Relaxed surfaces of Pt2Ge5 (C2/c)

Miller indices refer to the conventional cell with roughly a = 13.3 Å, b = 6.2 Å, c = 6.2 Å, beta = 108.3°. A slab's termination, or an adsorbate's site, needn't be the most stable one. Unless it was free, the lattice is the bulk crystal's, which may come from another functional.

A (100) slab (20 Ge and 8 Pt atoms), relaxed in LDA:
28
Lattice="6.1307 0 0 0 6.2042 0 0 0 25.5243" pbc="T T F"
Ge 4.61 0.621 7.088
Ge 1.545 5.584 7.088
Ge 2.959 2.336 8.167
Ge 6.025 3.868 8.167
Pt 0.64 1.536 8.394
Pt 3.705 4.668 8.394
Ge 4.766 0.447 9.589
Ge 1.701 5.757 9.589
Ge 0.728 2.417 10.747
Ge 3.794 3.787 10.747
Pt 3.024 1.487 11.104
Pt 6.089 4.717 11.104
Ge 5.427 0.824 12.064
Ge 2.361 5.38 12.064
Ge 2.794 2.278 13.46
Ge 5.86 3.926 13.46
Pt 5.197 1.615 14.42
Pt 2.132 4.589 14.42
Ge 1.362 0.685 14.777
Ge 4.428 5.519 14.777
Ge 3.455 2.655 15.935
Ge 0.39 3.549 15.935
Pt 1.45 1.566 17.13
Pt 4.516 4.638 17.13
Ge 5.262 0.766 17.357
Ge 2.196 5.438 17.357
Ge 3.611 2.482 18.436
Ge 0.546 3.723 18.436

A (20-1) slab (20 Ge and 8 Pt atoms), relaxed in LDA:
28
Lattice="6.2042 0 0 -3.1021 7.4979 0 0 0 23.3016" pbc="T T F"
Ge 2.783 3.742 7.425
Pt -1.169 4.603 7.517
Ge -0.175 2.311 7.631
Ge 1.087 5.504 7.704
Ge 2.501 1.261 7.868
Ge -2.211 6.687 8.275
Pt 4.78 0.305 8.541
Pt 1.52 3.048 9.677
Ge -0.73 4.139 9.876
Ge 3.872 2.235 10.083
Ge 0.418 0.842 10.314
Ge 0.771 6.842 10.646
Ge 2.385 4.94 11.017
Pt -1.571 6.172 10.983
Pt 4.673 1.325 12.319
Ge 0.717 2.558 12.285
Ge 2.331 0.656 12.656
Ge 2.685 6.656 12.987
Ge -0.77 5.263 13.218
Ge 3.832 3.359 13.426
Pt 1.582 4.45 13.625
Pt -1.678 7.193 14.761
Ge 5.313 0.811 15.026
Ge 0.601 6.237 15.434
Ge 2.015 1.994 15.598
Ge 3.277 5.186 15.671
Pt 4.271 2.895 15.785
Ge 0.319 3.756 15.877

A (30-1) slab (60 Ge and 24 Pt atoms), relaxed in LDA:
84
Lattice="6.2042 0 0 0 19.0142 0 0 0 24.9581" pbc="T T F"
Ge 3.616 7.245 7.102
Ge 5.69 16.752 7.102
Ge 0.143 1.041 7.155
Ge 5.427 9.369 7.2
Ge 2.959 10.548 7.155
Ge 3.879 18.876 7.2
Ge 3.448 2.397 7.437
Ge 5.859 11.904 7.437
Pt 1.179 3.232 7.664
Pt 1.539 8.597 7.743
Pt 1.923 12.739 7.664
Pt 1.563 18.104 7.743
Ge 5.146 4.085 8.029
Ge 4.161 13.593 8.029
Ge 2.232 4.891 9.103
Ge 0.87 14.398 9.103
Ge 0.627 6.845 9.164
Ge 2.475 16.352 9.164
Pt 4.703 1.196 9.442
Pt 4.51 6.072 9.381
Ge 3.475 8.411 9.4
Pt 4.603 10.703 9.442
Pt 4.797 15.579 9.381
Ge 5.831 17.919 9.4
Ge 2.392 0.392 9.718
Ge 0.71 9.899 9.718
Ge 0.737 2.201 9.856
Ge 2.365 11.708 9.856
Ge 3.831 2.663 11.239
Ge 5.475 12.17 11.239
Ge 5.416 4.619 11.272
Ge 3.89 14.126 11.272
Ge 2.768 6.051 11.387
Pt 1.596 8.309 11.412
Ge 0.334 15.558 11.387
Pt 1.506 17.816 11.412
Pt 1.554 3.823 11.507
Pt 1.548 13.33 11.507
Ge 5.463 7.528 11.602
Ge 3.843 17.035 11.602
Ge 3.884 9.494 11.739
Ge 5.422 19.001 11.739
Ge 2.32 0.356 13.219
Ge 0.782 9.863 13.219
Ge 0.741 2.322 13.356
Ge 2.361 11.829 13.356
Pt 4.608 1.541 13.547
Pt 4.65 6.027 13.451
Pt 4.698 11.048 13.547
Pt 4.656 15.534 13.451
Ge 3.437 3.799 13.571
Ge 5.87 13.306 13.571
Ge 0.788 5.231 13.686
Ge 2.373 7.187 13.719
Ge 2.314 14.738 13.686
Ge 0.729 16.694 13.719
Ge 5.467 7.649 15.102
Ge 3.839 17.156 15.102
Ge 3.813 9.458 15.24
Ge 5.494 18.965 15.24
Pt 1.501 8.654 15.516
Pt 1.601 18.161 15.516
Ge 2.729 1.439 15.558
Pt 1.695 3.778 15.577
Ge 0.373 10.946 15.558
Pt 1.408 13.285 15.577
Ge 5.577 3.005 15.794
Ge 3.73 12.512 15.794
Ge 3.972 4.959 15.855
Ge 5.334 14.466 15.855
Ge 1.059 5.764 16.929
Ge 2.044 15.272 16.929
Pt 4.665 1.253 17.216
Pt 4.641 10.76 17.216
Pt 5.025 6.618 17.294
Pt 4.281 16.125 17.294
Ge 2.756 7.453 17.521
Ge 0.346 16.96 17.521
Ge 0.777 0.481 17.758
Ge 6.062 8.809 17.803
Ge 2.325 9.988 17.758
Ge 3.245 18.316 17.803
Ge 2.588 2.605 17.856
Ge 0.514 12.113 17.856

A (40-1) slab (40 Ge and 16 Pt atoms), relaxed in LDA with the first 20 atoms held:
56
Lattice="6.2042 0 0 -3.1021 11.9727 0 0 0 27.0559" pbc="T T F"
Ge 2.35 10.538 11.524
Pt -1.512 11.343 11.47
Ge -0.757 3.166 11.86
Ge 3.859 0.486 11.961
Ge 3.854 5.087 12.298
Pt 1.512 4.282 12.351
Ge 0.295 6.51 12.719
Ge 3.854 7.933 13.141
Pt 1.512 8.739 13.088
Ge 0.757 0.562 13.477
Ge -0.757 9.854 13.579
Ge 2.35 2.483 13.915
Pt 4.693 1.678 13.968
Ge -0.295 3.906 14.337
Pt -1.512 6.134 14.705
Ge 2.35 5.329 14.758
Ge 2.345 9.931 15.095
Ge 0.757 7.25 15.196
Ge 0.752 11.852 15.532
Pt -1.59 11.046 15.585
Ge 5.591 1.359 7.445
Ge 2.922 2.485 7.719
Ge 1.684 7.269 7.917
Pt 1.629 0.37 8.014
Ge -0.359 3.739 8.283
Pt 1.895 4.734 8.432
Ge -0.745 8.088 8.568
Ge 0.812 11.768 8.733
Ge 4.178 5.51 8.839
Ge -2.262 10.234 8.916
Pt 1.653 9.446 9.312
Pt 4.645 1.998 9.901
Ge 0.795 1.25 10.119
Ge 0.753 5.731 10.313
Ge 2.421 3.083 10.36
Pt -1.473 6.905 10.84
Ge 2.361 7.608 10.82
Ge -0.356 9.205 10.915
Ge 0.356 1.211 16.141
Ge 3.843 2.809 16.236
Pt 1.473 3.512 16.216
Ge -0.753 4.686 16.743
Ge 3.783 7.333 16.696
Ge -0.795 9.167 16.937
Pt 1.559 8.418 17.155
Pt 4.552 0.97 17.743
Ge 2.262 0.183 18.14
Ge 2.026 4.907 18.217
Ge 2.291 10.621 18.323
Ge 0.745 2.329 18.488
Pt 4.309 5.683 18.624
Ge 0.359 6.677 18.773
Pt -1.629 10.046 19.042
Ge 4.521 3.147 19.139
Ge 3.283 7.931 19.337
Ge 0.613 9.058 19.611
